Relaxed structures from a DFT study of O on N's site at the I1 stacking fault on (0001) in AlN (P63mc)

They can include metastable forms and reference structures, such as a clean host or a free molecule. Learned potentials proposed many of the starting structures, and made any amorphous part.

A guest at one site (Al132N131O, charge +1), relaxed in r2SCAN:
264
Lattice="9.3213 -5.3817 0 0 10.7633 0 -1.5536 0.8969 27.4203" pbc="T T T"
N 4.662 -2.69 1.89
N 7.769 -2.691 1.89
N 0.001 0 1.89
N 3.108 0 1.89
N 6.215 0 1.89
N 1.554 2.691 1.89
N 4.661 2.691 1.89
N 7.769 2.691 1.89
N 0.001 5.382 1.89
N 3.108 5.382 1.89
N 6.215 5.382 1.89
N 1.554 8.073 1.89
Al 7.769 -4.484 2.479
Al 3.108 -1.793 2.478
Al 6.215 -1.794 2.478
Al 1.554 0.897 2.479
Al 4.661 0.897 2.478
Al 7.769 0.897 2.478
Al 0.001 3.588 2.479
Al 3.108 3.588 2.478
Al 6.215 3.588 2.478
Al 1.554 6.279 2.478
Al 4.662 6.279 2.478
Al 0.001 8.97 2.478
N 7.769 -4.484 4.38
N 3.108 -1.793 4.38
N 6.215 -1.794 4.379
N 1.554 0.897 4.381
N 4.661 0.897 4.38
N 7.769 0.897 4.379
N 0.001 3.588 4.38
N 3.108 3.588 4.38
N 6.215 3.588 4.379
N 1.554 6.279 4.379
N 4.662 6.279 4.379
N 0.001 8.97 4.38
Al 4.662 -2.69 4.964
Al 7.769 -2.69 4.964
Al 0.001 0.001 4.965
Al 3.108 0.001 4.965
Al 6.215 0 4.964
Al 1.554 2.691 4.965
Al 4.662 2.691 4.964
Al 7.769 2.691 4.964
Al 0.001 5.382 4.964
Al 3.108 5.382 4.964
Al 6.215 5.382 4.964
Al 1.554 8.073 4.964
N 4.661 -2.69 6.867
N 7.769 -2.69 6.868
N 0.002 0.001 6.871
N 3.107 0.001 6.871
N 6.215 0.001 6.867
N 1.555 2.691 6.871
N 4.662 2.691 6.868
N 7.769 2.692 6.867
N 0.001 5.382 6.867
N 3.108 5.382 6.867
N 6.215 5.382 6.867
N 1.555 8.073 6.868
Al 7.768 -4.484 7.448
Al 3.108 -1.794 7.448
Al 6.215 -1.793 7.448
Al 4.663 0.898 7.448
Al 7.769 0.898 7.448
Al 0 3.589 7.448
Al 3.109 3.589 7.448
Al 6.216 3.589 7.448
Al 1.555 6.279 7.448
Al 4.662 6.279 7.448
Al 0.001 8.969 7.448
Al 1.555 0.898 7.451
N 7.768 -4.484 9.356
N 3.109 -1.793 9.356
N 6.215 -1.793 9.353
N 1.555 0.898 9.367
N 4.662 0.897 9.356
N 7.769 0.898 9.353
N 0.001 3.589 9.356
N 3.108 3.589 9.356
N 6.215 3.588 9.353
N 1.555 6.279 9.353
N 4.662 6.279 9.353
N 0 8.97 9.356
Al 4.663 -2.692 9.933
Al 7.767 -2.689 9.932
Al 3.114 -0.003 9.926
Al 6.217 0 9.933
Al 1.555 2.698 9.926
Al 4.663 2.692 9.932
Al 7.767 2.69 9.933
Al 0.001 5.385 9.933
Al 3.108 5.385 9.933
Al 6.213 5.381 9.933
Al 1.555 8.071 9.932
Al -0.005 10.761 9.926
N 4.661 -2.689 11.839
N 7.769 -2.69 11.838
N 6.214 0.001 11.839
N 4.662 2.691 11.838
N 7.769 2.692 11.839
N 0.002 5.381 11.839
N 3.108 5.381 11.839
N 6.216 5.382 11.839
N 1.555 8.073 11.838
N 0.004 0.002 11.851
N 3.105 0.002 11.851
N 1.555 2.688 11.851
Al 1.555 0.897 12.329
Al 7.762 -4.481 12.417
Al 6.214 -1.793 12.422
Al 4.669 0.901 12.418
Al 7.769 0.897 12.421
Al -0.006 3.593 12.417
Al 3.115 3.593 12.417
Al 6.216 3.589 12.422
Al 1.555 6.278 12.422
Al 4.662 6.279 12.421
Al 0 8.962 12.418
Al 3.109 8.962 12.417
N 7.784 -4.488 14.335
N 3.104 -1.779 14.335
N 6.218 -1.795 14.337
O 1.555 0.897 14.334
N 4.646 0.894 14.335
N 7.769 0.897 14.336
N 0.012 3.576 14.335
N 3.098 3.576 14.335
N 6.213 3.586 14.337
N 1.555 6.282 14.337
N 4.662 6.279 14.336
N 0.006 8.985 14.335
Al 6.212 -3.588 14.946
Al 4.669 -0.901 14.949
Al 7.767 -0.894 14.946
Al 6.218 1.794 14.946
Al 1.555 4.493 14.949
Al 4.663 4.487 14.946
Al 7.761 4.481 14.949
Al 0 7.173 14.946
Al 3.11 7.173 14.946
Al -0.049 1.823 14.963
Al 3.158 1.823 14.963
Al 1.555 9.809 14.963
N 6.219 -3.59 16.838
N 1.555 -0.882 16.827
N 4.663 -0.898 16.839
N 7.773 -0.9 16.838
N 0.014 1.786 16.827
N 3.095 1.786 16.827
N 6.211 1.792 16.838
N 1.555 4.486 16.839
N 4.658 4.482 16.838
N 7.768 4.484 16.839
N 0.001 7.18 16.838
N 3.108 7.18 16.838
Al 3.114 -1.794 17.445
Al 6.218 -1.796 17.443
Al 4.664 0.892 17.445
Al 7.769 0.897 17.441
Al 0.004 3.592 17.445
Al 3.105 3.592 17.445
Al 6.212 3.586 17.443
Al 1.555 6.282 17.443
Al 4.662 6.278 17.441
Al 7.766 6.274 17.445
Al -0.004 8.97 17.445
Al 1.555 0.897 17.464
N 7.772 -4.484 19.332
N 3.105 -1.792 19.332
N 6.215 -1.794 19.333
N 1.555 0.897 19.341
N 4.658 0.898 19.332
N 7.769 0.897 19.332
N 0.001 3.584 19.332
N 3.108 3.584 19.332
N 6.216 3.588 19.333
N 1.554 6.278 19.333
N 4.662 6.278 19.332
N 0.004 8.971 19.332
Al 6.215 -3.588 19.937
Al 4.662 -0.897 19.938
Al 7.768 -0.897 19.937
Al -0.001 1.795 19.945
Al 3.11 1.795 19.945
Al 6.215 1.794 19.937
Al 1.554 4.484 19.938
Al 4.662 4.485 19.937
Al 7.769 4.485 19.938
Al 0.001 7.175 19.937
Al 3.108 7.175 19.937
Al 1.554 9.864 19.945
N 6.216 -3.588 21.829
N 1.554 -0.897 21.833
N 4.661 -0.897 21.829
N 7.769 -0.897 21.829
N 0.001 1.794 21.833
N 3.108 1.794 21.833
N 6.215 1.793 21.829
N 1.554 4.484 21.829
N 4.661 4.484 21.829
N 7.769 4.485 21.829
N 0.001 7.176 21.829
N 3.108 7.176 21.829
Al 7.768 -4.485 22.432
Al 3.109 -1.795 22.432
Al 6.215 -1.794 22.43
Al 1.554 0.897 22.435
Al 4.662 0.896 22.432
Al 7.769 0.897 22.43
Al 0.001 3.588 22.432
Al 3.108 3.589 22.432
Al 6.215 3.587 22.43
Al 1.554 6.279 22.43
Al 4.662 6.278 22.43
Al 0 8.969 22.432
N 7.768 -4.485 24.325
N 3.108 -1.794 24.325
N 6.215 -1.794 24.324
N 1.554 0.897 24.327
N 4.662 0.897 24.325
N 7.769 0.897 24.324
N 0.001 3.588 24.325
N 3.108 3.588 24.325
N 6.215 3.588 24.324
N 1.554 6.279 24.324
N 4.662 6.279 24.324
N 0.001 8.969 24.325
Al 6.215 -3.588 24.922
Al 1.554 -0.897 24.923
Al 4.662 -0.897 24.922
Al 7.768 -0.897 24.922
Al 0.001 1.794 24.923
Al 3.108 1.794 24.923
Al 6.215 1.794 24.922
Al 1.554 4.485 24.922
Al 4.662 4.485 24.922
Al 7.768 4.484 24.922
Al 0.001 7.175 24.922
Al 3.108 7.175 24.922
N 6.215 -3.588 26.818
N 1.554 -0.897 26.819
N 4.662 -0.897 26.818
N 7.769 -0.897 26.818
N 0.001 1.794 26.819
N 3.108 1.794 26.819
N 6.215 1.794 26.818
N 1.554 4.485 26.818
N 4.662 4.485 26.818
N 7.769 4.485 26.818
N 0.001 7.176 26.818
N 3.108 7.175 26.818
Al 3.108 -1.794 27.411
Al 6.215 -1.794 27.411
Al -1.553 0.897 27.411
Al 1.554 0.897 27.411
Al 4.662 0.897 27.411
Al 0.001 3.588 27.411
Al 3.108 3.588 27.411
Al 6.215 3.588 27.411
Al -1.553 6.279 27.411
Al 1.554 6.279 27.411
Al 4.662 6.279 27.411
Al 0.001 8.969 27.411

A guest at one site (Al132N131O, charge +1), relaxed in r2SCAN:
264
Lattice="9.3213 -5.3817 0 0 10.7633 0 -1.5536 0.8969 27.4203" pbc="T T T"
N 4.661 -2.691 1.89
N 7.769 -2.691 1.891
N 0.001 0 1.891
N 3.107 0 1.891
N 6.214 0 1.89
N 1.554 2.691 1.891
N 4.66 2.691 1.891
N 7.768 2.691 1.89
N 0 5.381 1.891
N 3.107 5.381 1.891
N 6.215 5.382 1.89
N 1.554 8.072 1.89
Al 7.768 -4.485 2.475
Al 3.107 -1.794 2.474
Al 6.215 -1.794 2.474
Al 1.554 0.897 2.476
Al 4.661 0.897 2.475
Al 7.768 0.897 2.474
Al 0.001 3.588 2.476
Al 3.107 3.588 2.476
Al 6.214 3.588 2.474
Al 1.554 6.278 2.475
Al 4.661 6.279 2.474
Al 0 8.969 2.474
N 7.768 -4.484 4.38
N 3.108 -1.793 4.378
N 6.215 -1.794 4.378
N 1.554 0.898 4.382
N 4.661 0.897 4.38
N 7.769 0.897 4.378
N 0.001 3.587 4.382
N 3.107 3.587 4.382
N 6.214 3.588 4.378
N 1.554 6.279 4.38
N 4.661 6.279 4.378
N 0 8.97 4.378
Al 4.661 -2.691 4.959
Al 7.767 -2.691 4.96
Al 0 0 4.96
Al 3.108 0 4.96
Al 6.215 0 4.959
Al 1.554 2.691 4.963
Al 4.662 2.691 4.96
Al 7.768 2.691 4.959
Al 0 5.383 4.96
Al 3.108 5.383 4.96
Al 6.214 5.382 4.959
Al 1.554 8.073 4.959
N 4.661 -2.691 6.864
N 7.768 -2.69 6.868
N 0.001 0 6.868
N 3.107 0 6.868
N 6.215 0 6.864
N 1.554 2.691 6.88
N 4.661 2.692 6.868
N 7.768 2.691 6.864
N 0 5.381 6.868
N 3.108 5.381 6.868
N 6.214 5.382 6.864
N 1.554 8.073 6.864
Al 6.213 -1.793 7.444
Al 1.554 0.891 7.441
Al 4.663 0.896 7.444
Al 7.767 0.898 7.444
Al -0.005 3.591 7.441
Al 3.113 3.591 7.441
Al 6.216 3.589 7.444
Al 1.554 6.281 7.444
Al 4.663 6.28 7.444
Al 7.766 6.278 7.444
Al 0 8.968 7.444
Al 3.108 8.968 7.444
N 3.107 -1.792 9.35
N 4.663 0.896 9.349
N 6.213 3.588 9.35
N 1.554 6.281 9.349
N 7.766 6.278 9.349
N 6.216 -1.794 9.35
N 1.554 0.902 9.367
N 7.769 0.897 9.35
N 0.004 3.586 9.367
N 3.104 3.586 9.367
N 4.66 6.278 9.35
N 0 8.971 9.35
Al 4.661 -2.69 9.932
Al 7.76 -2.696 9.929
Al 3.116 -0.004 9.929
Al 6.217 -0.001 9.933
Al 1.554 2.691 9.851
Al 4.669 2.686 9.929
Al 7.768 2.691 9.932
Al 0.001 5.392 9.929
Al 3.107 5.392 9.929
Al 6.212 5.381 9.933
Al 1.554 8.076 9.933
Al -0.008 10.76 9.929
N 4.661 -2.69 11.834
N 7.782 -2.696 11.833
N 0.002 0.015 11.833
N 3.105 0.015 11.833
N 6.218 -0.002 11.835
O 1.554 2.691 11.828
N 4.647 2.686 11.833
N 7.768 2.691 11.834
N 0.012 5.373 11.833
N 3.095 5.373 11.833
N 6.21 5.38 11.835
N 1.554 8.078 11.835
Al 3.11 -1.795 12.431
Al 6.211 -1.794 12.431
Al 1.554 0.837 12.445
Al 4.67 0.892 12.437
Al 7.767 0.9 12.431
Al -0.052 3.619 12.445
Al 3.16 3.619 12.445
Al 6.217 3.587 12.431
Al 1.554 6.29 12.437
Al 4.661 6.282 12.431
Al 7.758 6.274 12.437
Al -0.002 8.968 12.431
N 3.108 -1.789 14.335
N 6.218 -1.797 14.335
N 1.554 0.911 14.319
N 4.663 0.896 14.338
N 7.773 0.895 14.335
N 0.012 3.581 14.319
N 3.095 3.581 14.319
N 6.21 3.585 14.335
N 1.554 6.281 14.338
N 4.656 6.277 14.335
N 7.766 6.277 14.338
N 0 8.974 14.335
Al 4.664 -0.899 14.953
Al 7.767 -0.896 14.952
Al -0.007 1.79 14.954
Al 3.114 1.79 14.954
Al 6.218 1.792 14.953
Al 1.554 4.493 14.954
Al 4.662 4.486 14.952
Al 7.764 4.483 14.953
Al 0 7.179 14.953
Al 3.107 7.179 14.953
Al 6.211 7.173 14.953
Al 1.554 9.865 14.952
N 1.554 -0.892 16.839
N 4.663 -0.897 16.843
N 7.772 -0.9 16.839
N 0.001 1.794 16.839
N 3.106 1.794 16.839
N 6.215 1.792 16.843
N 1.554 4.483 16.839
N 4.657 4.482 16.839
N 7.766 4.484 16.843
N 0.001 7.177 16.843
N 3.107 7.177 16.843
N 6.213 7.174 16.843
Al 3.108 -1.793 17.446
Al 6.215 -1.795 17.446
Al 1.554 0.898 17.449
Al 4.662 0.896 17.446
Al 7.77 0.897 17.446
Al 0.001 3.587 17.449
Al 3.106 3.587 17.449
Al 6.213 3.586 17.446
Al 1.554 6.28 17.446
Al 4.659 6.278 17.446
Al 7.767 6.278 17.446
Al 0 8.971 17.446
N 7.769 -4.485 19.338
N 3.107 -1.794 19.337
N 6.215 -1.794 19.337
N 1.554 0.897 19.339
N 4.66 0.897 19.338
N 7.768 0.896 19.337
N 0.001 3.587 19.339
N 3.107 3.587 19.339
N 6.214 3.588 19.337
N 1.554 6.278 19.337
N 4.661 6.278 19.337
N 0.001 8.97 19.337
Al 6.214 -3.588 19.939
Al 1.554 -0.897 19.94
Al 4.661 -0.897 19.939
Al 7.768 -0.897 19.94
Al 0 1.793 19.941
Al 3.108 1.793 19.941
Al 6.214 1.793 19.939
Al 1.554 4.485 19.941
Al 4.661 4.484 19.94
Al 7.768 4.484 19.939
Al 0 7.175 19.939
Al 3.107 7.175 19.939
N 6.214 -3.588 21.833
N 1.554 -0.897 21.834
N 4.661 -0.897 21.833
N 7.768 -0.897 21.834
N 0 1.794 21.834
N 3.107 1.794 21.834
N 6.215 1.794 21.833
N 1.554 4.484 21.834
N 4.661 4.484 21.834
N 7.768 4.484 21.833
N 0 7.175 21.833
N 3.107 7.175 21.833
Al 7.768 -4.485 22.431
Al 3.107 -1.794 22.431
Al 6.214 -1.794 22.431
Al 1.554 0.897 22.432
Al 4.661 0.897 22.431
Al 7.768 0.897 22.431
Al 0 3.588 22.432
Al 3.107 3.588 22.432
Al 6.215 3.587 22.431
Al 1.554 6.279 22.431
Al 4.661 6.278 22.431
Al 0 8.969 22.431
N 7.768 -4.485 24.327
N 3.107 -1.794 24.327
N 6.214 -1.794 24.327
N 1.554 0.897 24.328
N 4.661 0.897 24.327
N 7.768 0.897 24.327
N 0 3.587 24.328
N 3.107 3.587 24.328
N 6.214 3.587 24.327
N 1.554 6.278 24.327
N 4.661 6.278 24.327
N 0 8.969 24.327
Al 6.214 -3.588 24.921
Al 1.554 -0.897 24.92
Al 4.661 -0.897 24.92
Al 7.768 -0.897 24.921
Al 0 1.794 24.921
Al 3.107 1.794 24.921
Al 6.215 1.794 24.92
Al 1.554 4.485 24.921
Al 4.661 4.484 24.92
Al 7.768 4.484 24.92
Al 0 7.175 24.921
Al 3.107 7.175 24.92
N 6.215 -3.588 26.82
N 1.554 -0.897 26.82
N 4.661 -0.897 26.82
N 7.768 -0.897 26.82
N 0 1.794 26.82
N 3.107 1.794 26.82
N 6.215 1.794 26.82
N 1.554 4.485 26.82
N 4.661 4.485 26.82
N 7.768 4.485 26.82
N 0 7.175 26.82
N 3.107 7.175 26.82
Al 3.107 -1.794 27.408
Al 6.215 -1.794 27.409
Al -1.553 0.897 27.409
Al 1.554 0.897 27.409
Al 4.661 0.897 27.408
Al 0 3.588 27.409
Al 3.107 3.588 27.409
Al 6.215 3.588 27.408
Al -1.553 6.278 27.409
Al 1.554 6.278 27.409
Al 4.661 6.279 27.408
Al 0 8.969 27.408

A guest at one site (Al132N131O, charge +1), relaxed in r2SCAN:
264
Lattice="9.3213 -5.3817 0 0 10.7633 0 -1.5536 0.8969 27.4203" pbc="T T T"
N 4.661 -2.692 1.888
N 7.768 -2.692 1.888
N 0 -0.001 1.889
N 3.108 -0.001 1.889
N 6.215 -0.001 1.888
N 1.554 2.69 1.889
N 4.661 2.69 1.888
N 7.768 2.69 1.888
N 0 5.381 1.888
N 3.107 5.381 1.888
N 6.214 5.381 1.888
N 1.554 8.072 1.888
Al 7.768 -4.485 2.481
Al 3.107 -1.795 2.481
Al 6.215 -1.795 2.481
Al 1.554 0.896 2.481
Al 4.661 0.896 2.481
Al 7.768 0.896 2.481
Al 0 3.587 2.481
Al 3.107 3.587 2.481
Al 6.215 3.587 2.481
Al 1.554 6.278 2.481
Al 4.661 6.278 2.481
Al 0 8.969 2.481
N 7.768 -4.485 4.38
N 3.107 -1.795 4.38
N 6.215 -1.795 4.38
N 1.554 0.896 4.38
N 4.661 0.896 4.38
N 7.768 0.896 4.38
N 0 3.587 4.38
N 3.107 3.587 4.38
N 6.215 3.587 4.38
N 1.554 6.278 4.38
N 4.661 6.278 4.38
N 0 8.969 4.38
Al 4.661 -2.692 4.969
Al 7.768 -2.692 4.969
Al 0 -0.001 4.969
Al 3.107 -0.001 4.968
Al 6.215 -0.001 4.969
Al 1.554 2.69 4.969
Al 4.661 2.69 4.968
Al 7.768 2.69 4.969
Al 0 5.381 4.969
Al 3.107 5.381 4.969
Al 6.215 5.381 4.969
Al 1.554 8.072 4.968
N 4.661 -2.692 6.87
N 7.768 -2.692 6.87
N 0 -0.001 6.87
N 3.107 -0.001 6.87
N 6.214 -0.001 6.87
N 1.554 2.69 6.87
N 4.661 2.69 6.87
N 7.768 2.69 6.87
N 0 5.38 6.87
N 3.107 5.381 6.87
N 6.215 5.381 6.87
N 1.554 8.072 6.87
Al 7.768 -4.486 7.455
Al 3.107 -1.795 7.454
Al 6.215 -1.795 7.454
Al 1.554 0.896 7.455
Al 4.661 0.896 7.454
Al 7.768 0.896 7.454
Al 0 3.587 7.455
Al 3.107 3.587 7.454
Al 6.214 3.587 7.454
Al 1.554 6.278 7.454
Al 4.661 6.278 7.454
Al 0 8.969 7.454
N 7.768 -4.486 9.36
N 3.107 -1.794 9.358
N 6.215 -1.795 9.358
N 1.554 0.896 9.36
N 4.661 0.896 9.358
N 7.768 0.896 9.358
N 0 3.587 9.36
N 3.107 3.587 9.358
N 6.214 3.587 9.358
N 1.553 6.277 9.358
N 4.661 6.277 9.358
N 0 8.969 9.358
Al 7.768 -2.692 9.939
Al 3.108 -0.001 9.939
Al 6.214 -0.001 9.938
Al 1.554 2.69 9.939
Al 4.661 2.69 9.938
Al 7.768 2.69 9.938
Al 0 5.381 9.939
Al 3.107 5.381 9.938
Al 6.214 5.38 9.939
Al 1.554 8.071 9.938
Al 4.661 8.071 9.938
Al 0 10.762 9.939
N 4.66 -2.692 11.843
N 7.768 -2.692 11.849
N 0 0 11.849
N 3.106 -0.001 11.847
N 6.214 -0.001 11.843
N 1.553 2.689 11.849
N 4.661 2.69 11.843
N 7.768 2.689 11.843
N 0 5.38 11.847
N 3.108 5.381 11.843
N 6.215 5.381 11.847
N 1.554 8.071 11.843
Al 6.211 -1.793 12.422
Al 1.556 0.895 12.419
Al 4.662 0.897 12.424
Al 7.766 0.897 12.424
Al 0 3.589 12.419
Al 3.11 3.589 12.422
Al 6.215 3.585 12.424
Al 1.555 6.278 12.424
Al 4.66 6.279 12.424
Al 7.766 6.276 12.418
Al 0 8.965 12.422
Al 3.107 8.967 12.424
N 6.212 -1.794 14.342
N 4.659 0.897 14.344
N 7.768 0.894 14.344
N 3.109 3.588 14.342
N 6.216 3.588 14.344
N 1.554 6.275 14.344
N 4.663 6.279 14.344
N 0 8.966 14.342
N 3.105 8.969 14.344
N 7.773 -4.483 14.361
N 1.548 0.899 14.361
N 0 3.581 14.361
Al 6.207 -3.583 14.936
Al 4.658 -0.896 14.939
Al 7.759 -0.895 14.936
Al 0 1.793 14.869
Al 3.114 1.799 14.936
Al 6.214 1.793 14.938
Al 1.562 4.487 14.936
Al 4.664 4.485 14.939
Al 7.769 4.475 14.936
Al 0 7.171 14.939
Al 3.107 7.175 14.938
Al 1.552 9.856 14.936
N 6.229 -3.583 16.839
N 1.542 -0.888 16.839
N 4.657 -0.896 16.841
N 7.77 -0.913 16.839
O 0 1.793 16.832
N 3.093 1.798 16.839
N 6.214 1.793 16.839
N 1.551 4.469 16.839
N 4.665 4.486 16.841
N 7.78 4.493 16.839
N 0 7.17 16.841
N 3.107 7.175 16.839
Al 6.205 -1.789 17.441
Al 4.664 0.897 17.436
Al 7.766 0.898 17.436
Al 3.116 3.592 17.441
Al 6.214 3.584 17.436
Al 1.556 6.28 17.436
Al 4.658 6.278 17.436
Al 0 8.958 17.441
Al 3.108 8.966 17.436
Al 1.606 0.866 17.452
Al 0 3.647 17.452
Al 7.715 6.247 17.452
N 7.781 -4.478 19.316
N 3.103 -1.792 19.328
N 6.213 -1.794 19.331
N 1.541 0.904 19.316
N 4.656 0.898 19.328
N 7.768 0.891 19.328
N 0 3.572 19.316
N 3.109 3.588 19.331
N 6.219 3.59 19.328
N 1.554 6.273 19.328
N 4.665 6.28 19.328
N 0 8.967 19.331
Al 6.212 -3.584 19.936
Al 4.658 -0.896 19.934
Al 7.762 -0.898 19.936
Al 3.11 1.798 19.936
Al 6.214 1.793 19.932
Al 1.559 4.484 19.936
Al 4.664 4.486 19.934
Al 7.771 4.479 19.936
Al 0 7.171 19.934
Al 3.107 7.175 19.932
Al 1.551 9.861 19.936
Al 0 1.793 19.955
N 6.218 -3.59 21.823
N 1.553 -0.894 21.823
N 4.661 -0.898 21.824
N 7.771 -0.9 21.823
N 0 1.793 21.831
N 3.104 1.792 21.823
N 6.214 1.793 21.823
N 1.551 4.482 21.823
N 4.661 4.484 21.824
N 7.768 4.488 21.823
N 0 7.175 21.824
N 3.107 7.175 21.823
Al 3.108 -1.795 22.428
Al 6.215 -1.795 22.429
Al 1.555 0.895 22.436
Al 4.661 0.896 22.428
Al 7.768 0.896 22.428
Al 0 3.589 22.436
Al 3.107 3.587 22.429
Al 6.214 3.587 22.428
Al 1.554 6.278 22.428
Al 4.661 6.278 22.428
Al 7.767 6.277 22.436
Al 0 8.969 22.429
N 7.768 -4.485 24.324
N 3.107 -1.794 24.319
N 6.215 -1.795 24.319
N 1.554 0.896 24.324
N 4.66 0.897 24.319
N 7.768 0.896 24.319
N 0 3.587 24.324
N 3.107 3.587 24.319
N 6.215 3.587 24.319
N 1.554 6.277 24.319
N 4.661 6.278 24.319
N 0 8.969 24.32
Al 6.214 -3.588 24.923
Al 4.661 -0.897 24.921
Al 7.767 -0.897 24.923
Al 0 1.793 24.925
Al 3.108 1.794 24.923
Al 6.215 1.793 24.921
Al 1.555 4.484 24.923
Al 4.661 4.484 24.921
Al 7.768 4.483 24.923
Al 0 7.174 24.921
Al 3.107 7.175 24.921
Al 1.554 9.865 24.923
N 6.214 -3.588 26.816
N 1.554 -0.898 26.816
N 4.661 -0.898 26.814
N 7.768 -0.898 26.816
N 0 1.793 26.817
N 3.108 1.793 26.816
N 6.215 1.793 26.814
N 1.554 4.484 26.816
N 4.661 4.484 26.814
N 7.768 4.484 26.816
N 0 7.175 26.814
N 3.107 7.175 26.814
Al 3.108 -1.795 27.412
Al 6.214 -1.794 27.413
Al -1.554 0.896 27.413
Al 1.554 0.896 27.413
Al 4.661 0.896 27.412
Al 0 3.587 27.413
Al 3.108 3.587 27.413
Al 6.214 3.587 27.412
Al -1.553 6.278 27.412
Al 1.554 6.278 27.412
Al 4.661 6.278 27.412
Al 0 8.968 27.413
